Relaxed surfaces of ZrTi2Co3 (P-3m1)

Miller indices refer to the conventional cell with roughly a = 4.3 Å, c = 5.3 Å. A slab's termination, or an adsorbate's site, needn't be the most stable one. Unless it was free, the lattice is the bulk crystal's, which may come from another functional.

A (11-20) slab (15 Co, 10 Ti and 5 Zr atoms, net moment 7.9 μB), relaxed in r2SCAN:
30
Lattice="5.3446 0 0 0 7.496 0 0 0 23.6556" pbc="T T F"
Zr 0 0 7.328
Ti 3.523 2.51 7.518
Ti 1.822 4.986 7.518
Co 0.93 2.503 7.725
Co 4.415 4.993 7.725
Co 2.672 0 7.758
Ti 1.808 1.236 9.623
Co 4.412 1.225 9.604
Co 0.932 6.271 9.604
Ti 3.536 6.26 9.623
Zr 0 3.748 9.707
Co 2.672 3.748 9.673
Zr 0 0 11.828
Co 2.672 0 11.828
Co 1 2.483 11.828
Ti 3.495 2.478 11.828
Ti 1.849 5.018 11.828
Co 4.345 5.013 11.828
Zr 0 3.748 13.948
Ti 1.808 1.236 14.033
Co 2.672 3.748 13.982
Ti 3.536 6.26 14.033
Co 4.412 1.225 14.052
Co 0.932 6.271 14.052
Co 2.672 0 15.897
Co 0.93 2.503 15.931
Co 4.415 4.993 15.931
Ti 3.523 2.51 16.138
Ti 1.822 4.986 16.138
Zr 0 0 16.328

A (11-20) slab with CO added as an adsorbate (1 C, 30 Co, 1 O, 20 Ti and 10 Zr atoms, net moment 16.3 μB), relaxed in r2SCAN with the first 36 atoms held:
62
Lattice="5.3446 7.496 0 -5.3446 7.496 0 0 0 23.6556" pbc="T T F"
Zr 0 0 6.078
Zr 0 7.496 6.078
Ti -3.523 4.986 6.268
Ti 1.822 4.986 6.268
Ti -1.822 10.006 6.268
Ti 3.523 10.006 6.268
Co 0.93 2.503 6.475
Co -0.93 4.993 6.475
Co -2.672 7.496 6.508
Co 2.672 7.496 6.508
Co 0.93 9.999 6.475
Co -0.93 12.489 6.475
Co -2.672 3.748 8.423
Co 2.672 3.748 8.423
Co -4.412 6.271 8.354
Ti -1.808 6.26 8.373
Co 0.932 6.271 8.354
Ti 3.536 6.26 8.373
Ti -3.536 8.732 8.373
Co -0.932 8.721 8.354
Ti 1.808 8.732 8.373
Co 4.412 8.721 8.354
Zr 0 3.748 8.457
Zr 0 11.244 8.457
Zr 0 0 10.578
Co 1 2.483 10.578
Ti -3.495 5.018 10.578
Co -1 5.013 10.578
Ti 1.849 5.018 10.578
Co -2.672 7.496 10.578
Zr 0 7.496 10.578
Co 2.672 7.496 10.578
Ti -1.849 9.974 10.578
Co 1 9.979 10.578
Ti 3.495 9.974 10.578
Co -1 12.509 10.578
Co -2.664 3.755 12.747
Ti -1.845 6.275 12.744
Co -2.664 11.223 12.722
Zr -0.003 11.225 12.686
Zr 0.009 3.763 12.761
Co -4.442 6.271 12.788
Co 0.944 6.276 12.786
Ti 3.535 6.253 12.768
Ti -3.518 8.721 12.756
Co -0.907 8.7 12.813
Ti 1.824 8.734 12.785
Co 4.436 8.741 12.821
Co -2.684 7.51 14.639
Co 2.682 7.496 14.631
Co 1.099 2.451 14.716
Co -1.294 5.116 14.698
Co 0.955 9.97 14.681
Co -0.94 12.474 14.668
Ti 1.906 4.979 14.936
Ti -1.774 9.963 14.89
Ti 3.505 9.991 14.942
Ti 1.734 12.468 14.874
Zr 0.032 7.431 15.083
Zr -0.014 14.968 15.065
C -0.061 3.815 15.326
O 0.228 5.008 16.046

A (11-20) slab (30 Co, 20 Ti and 10 Zr atoms, net moment 15.8 μB), relaxed in r2SCAN with the first 36 atoms held:
60
Lattice="5.3446 7.496 0 -5.3446 7.496 0 0 0 23.6556" pbc="T T F"
Zr 0 0 6.078
Zr 0 7.496 6.078
Ti -3.523 4.986 6.268
Ti 1.822 4.986 6.268
Ti -1.822 10.006 6.268
Ti 3.523 10.006 6.268
Co 0.93 2.503 6.475
Co -0.93 4.993 6.475
Co -2.672 7.496 6.508
Co 2.672 7.496 6.508
Co 0.93 9.999 6.475
Co -0.93 12.489 6.475
Co -2.672 3.748 8.423
Co 2.672 3.748 8.423
Co -4.412 6.271 8.354
Ti -1.808 6.26 8.373
Co 0.932 6.271 8.354
Ti 3.536 6.26 8.373
Ti -3.536 8.732 8.373
Co -0.932 8.721 8.354
Ti 1.808 8.732 8.373
Co 4.412 8.721 8.354
Zr 0 3.748 8.457
Zr 0 11.244 8.457
Zr 0 0 10.578
Co 1 2.483 10.578
Ti -3.495 5.018 10.578
Co -1 5.013 10.578
Ti 1.849 5.018 10.578
Co -2.672 7.496 10.578
Zr 0 7.496 10.578
Co 2.672 7.496 10.578
Ti -1.849 9.974 10.578
Co 1 9.979 10.578
Ti 3.495 9.974 10.578
Co -1 12.509 10.578
Co -2.672 3.748 12.73
Zr 0 3.748 12.702
Co 2.673 3.748 12.73
Zr 0.001 11.243 12.701
Co -4.411 6.27 12.802
Ti -1.807 6.259 12.782
Co 0.933 6.271 12.802
Ti 3.538 6.261 12.783
Ti -3.536 8.732 12.783
Co -0.932 8.72 12.802
Ti 1.809 8.731 12.784
Co 4.413 8.72 12.802
Co -2.67 7.495 14.647
Co 2.675 7.496 14.648
Co 0.934 2.507 14.684
Co -0.934 4.988 14.682
Co 0.934 10.002 14.683
Co -0.93 12.487 14.682
Ti -3.518 4.99 14.888
Ti 1.831 4.989 14.888
Ti -1.824 10 14.889
Ti 3.521 10.002 14.889
Zr -5.343 7.496 15.078
Zr 0.001 7.495 15.076
